Relaxed structures: Cmcm DyCl3(001) on Cmcm MgTi2O5(023)

3 cells of DyCl3(001) on 1 of MgTi2O5(023), with [100] along [100]; the film is strained by −0.3% and −1.2% in the plane and +0.7% along its normal. The learned potential PET-MAD placed the film on the substrate, for up to three pairs of terminations. DFT then relaxed up to 6 Å on each side of the interface, with the rest of the substrate held and the rest of the film rigid, and the same atoms of each slab alone.

The interface (45 Cl, 15 Dy, 14 Mg, 70 O and 28 Ti atoms), relaxed in r2SCAN+rVV10:
172
Lattice="3.7316 0 0 1.8658 17.6438 0 0 0 53.76" pbc="T T F"
O 3.731 11.516 6.772
O 1.863 17.257 7.176
O 3.729 14.492 7.275
O 1.866 9.31 7.491
Mg 1.863 15.27 7.535
O 3.731 3.353 7.653
Ti 3.731 9.975 7.758
Ti 3.73 1.091 7.99
O 1.865 1.633 8.054
Ti 3.73 12.834 8.052
Ti 1.864 3.682 8.193
Mg 1.866 7.545 8.481
O 1.865 5.477 8.576
O 1.864 13.081 8.559
O 3.733 8.001 8.929
O 3.73 10.972 9.185
O 1.865 15.557 9.522
O 3.732 0.805 9.853
O 1.864 3.429 10.006
O 3.73 13.438 10.238
Mg 1.866 1.419 10.383
Ti 1.861 13.775 10.472
Ti 1.864 5.206 10.646
O 1.866 7.24 10.639
Ti 3.732 7.796 10.812
O 3.731 5.529 10.88
Ti 1.867 16.612 10.95
Mg 3.73 11.444 11.091
O 3.732 17.12 11.238
O 3.732 9.468 11.432
O 1.865 12.113 11.596
O 1.865 15.001 11.906
O 1.866 1.892 12.284
O 1.866 4.783 12.616
O 3.732 7.433 12.782
O 1.866 17.429 12.968
Mg 3.732 5.467 13.084
Ti 1.866 0.185 13.296
O 3.732 11.312 13.312
Ti 3.732 9.139 13.386
O 1.866 9.589 13.641
Ti 1.866 11.762 13.567
Ti 1.866 3.072 13.657
Mg 1.866 15.434 13.869
O 3.732 3.472 13.984
O 1.866 13.469 14.17
O 3.732 16.119 14.337
O 1.866 1.365 14.668
O 3.732 5.896 15.026
O 3.732 8.786 15.357
O 1.866 11.436 15.524
O 1.866 3.789 15.71
Mg 1.866 9.471 15.826
Ti 3.732 4.189 16.038
Ti 1.866 13.143 16.128
O 1.866 15.316 16.054
Ti 3.732 15.766 16.309
Ti 3.732 7.076 16.399
O 3.732 13.593 16.382
Mg 1.866 1.794 16.61
O 1.866 7.476 16.726
O 3.732 17.472 16.912
O 3.732 2.478 17.079
O 3.732 5.369 17.41
O 1.866 9.9 17.768
O 1.866 12.79 18.099
O 3.732 15.44 18.266
O 3.732 7.793 18.452
Mg 3.732 13.474 18.568
O 1.866 1.676 18.795
Ti 1.866 8.193 18.779
Ti 3.732 17.146 18.869
Ti 3.732 2.126 19.05
Ti 1.866 11.079 19.14
O 1.866 17.596 19.124
Mg 3.732 5.798 19.352
O 3.732 11.48 19.468
O 3.732 3.832 19.654
O 1.866 6.482 19.821
O 1.866 9.358 20.146
O 3.732 13.921 20.532
O 3.732 16.786 20.838
O 3.732 1.793 21.011
O 1.866 11.807 21.178
Mg 1.866 17.466 21.348
O 3.732 5.717 21.55
Ti 3.732 12.294 21.488
Ti 3.732 3.471 21.635
O 1.866 4.023 21.826
Ti 1.866 6.05 21.759
Mg 1.866 9.87 22.042
Ti 3.732 15.129 21.961
O 1.866 15.483 22.212
O 1.866 7.823 22.367
O 3.732 10.521 22.562
O 3.732 13.348 22.93
O 3.732 0.266 23.281
O 3.732 3.213 23.503
O 3.732 15.904 23.836
O 1.866 5.834 23.867
Mg 1.866 3.744 24.024
O 1.866 9.716 24.111
Ti 1.866 7.618 24.184
Ti 1.866 16.023 24.342
Ti 3.732 10.125 24.42
O 3.732 8.037 24.63
Ti 3.732 1.307 24.66
O 1.866 1.885 24.863
Mg 3.732 13.521 24.944
O 1.866 14.314 24.915
O 3.732 11.491 25.531
O 1.866 17.372 25.747
Cl 3.732 4.011 26.523
Cl 1.868 9.258 26.899
Cl 3.732 15.335 26.976
Cl 1.868 12.706 27.905
Cl 1.866 1.23 28.014
Cl 3.732 6.793 28.073
Dy 3.734 10.877 28.074
Dy 1.866 16.947 28.07
Dy 1.867 4.926 28.333
Cl 3.732 3.753 29.828
Cl 1.869 9.833 29.845
Cl 3.732 15.864 29.864
Cl 1.867 6.336 30.822
Cl 3.733 0.592 30.918
Cl 3.733 12.28 30.855
Cl 1.867 3.301 32.473
Dy 3.733 5.161 32.474
Cl 3.733 9.182 32.473
Dy 1.867 11.043 32.474
Cl 1.867 15.063 32.473
Dy 3.733 16.924 32.474
Cl 3.733 0.579 34.032
Cl 1.867 6.46 34.032
Cl 3.733 12.341 34.032
Cl 3.733 4.028 35.175
Cl 1.868 9.909 35.175
Cl 3.733 15.79 35.175
Cl 1.867 1.304 36.734
Dy 1.868 5.325 36.734
Cl 3.733 7.186 36.734
Dy 3.734 11.206 36.734
Cl 1.867 13.067 36.734
Dy 1.868 17.087 36.734
Cl 3.733 4.027 38.291
Cl 1.868 9.908 38.291
Cl 3.733 15.789 38.291
Cl 3.733 0.577 39.435
Cl 1.867 6.458 39.435
Cl 3.733 12.339 39.435
Cl 1.867 3.301 40.993
Dy 3.733 5.161 40.994
Cl 3.733 9.182 40.993
Dy 1.867 11.043 40.994
Cl 1.867 15.063 40.993
Dy 3.733 16.924 40.994
Cl 3.733 0.568 42.564
Cl 1.868 6.449 42.564
Cl 3.733 12.33 42.564
Cl 3.737 3.996 43.696
Cl 1.871 9.877 43.696
Cl 3.737 15.759 43.696
Dy 1.869 5.271 45.242
Dy 3.735 11.152 45.242
Dy 1.869 17.034 45.242
Cl 1.87 1.3 45.392
Cl 3.736 7.181 45.392
Cl 1.87 13.062 45.392
Cl 3.736 4.301 46.926
Cl 1.87 10.182 46.926
Cl 3.736 16.064 46.926

The strained slab of Cmcm DyCl3(001) alone (45 Cl and 15 Dy atoms), relaxed in r2SCAN+rVV10:
60
Lattice="3.7316 0 0 1.8658 17.6438 0 0 0 33.6" pbc="T T F"
Cl 3.733 4.343 6.645
Cl 1.868 10.226 6.644
Cl 3.735 16.107 6.644
Cl 1.868 1.339 8.177
Cl 3.733 7.221 8.177
Cl 1.868 13.102 8.177
Dy 1.867 5.301 8.319
Dy 3.734 11.183 8.319
Dy 1.869 17.064 8.319
Cl 3.733 4.031 9.867
Cl 1.868 9.913 9.866
Cl 3.734 15.794 9.866
Cl 3.732 0.601 10.969
Cl 1.866 6.482 10.969
Cl 3.732 12.364 10.969
Cl 1.866 3.335 12.541
Dy 3.732 5.195 12.542
Cl 3.732 9.216 12.541
Dy 1.866 11.076 12.542
Cl 1.866 15.097 12.541
Dy 3.732 16.957 12.542
Cl 3.732 0.612 14.1
Cl 1.866 6.494 14.1
Cl 3.732 12.375 14.1
Cl 3.732 4.061 15.243
Cl 1.866 9.943 15.243
Cl 3.732 15.824 15.243
Cl 1.866 1.338 16.802
Dy 1.867 5.359 16.802
Cl 3.732 7.219 16.802
Dy 3.732 11.24 16.802
Cl 1.866 13.101 16.802
Dy 1.867 17.121 16.802
Cl 3.732 4.06 18.359
Cl 1.866 9.942 18.359
Cl 3.732 15.823 18.359
Cl 3.732 0.611 19.504
Cl 1.866 6.492 19.504
Cl 3.732 12.373 19.504
Cl 1.866 3.335 21.061
Dy 3.732 5.195 21.062
Cl 3.732 9.216 21.061
Dy 1.866 11.076 21.062
Cl 1.866 15.097 21.061
Dy 3.732 16.957 21.062
Cl 3.732 0.601 22.632
Cl 1.866 6.483 22.632
Cl 3.732 12.364 22.632
Cl 3.735 4.03 23.765
Cl 1.869 9.911 23.765
Cl 3.735 15.793 23.765
Dy 1.868 5.305 25.311
Dy 3.734 11.186 25.311
Dy 1.868 17.067 25.311
Cl 1.869 1.333 25.46
Cl 3.735 7.215 25.46
Cl 1.869 13.096 25.46
Cl 3.735 4.335 26.995
Cl 1.869 10.216 26.995
Cl 3.735 16.097 26.995
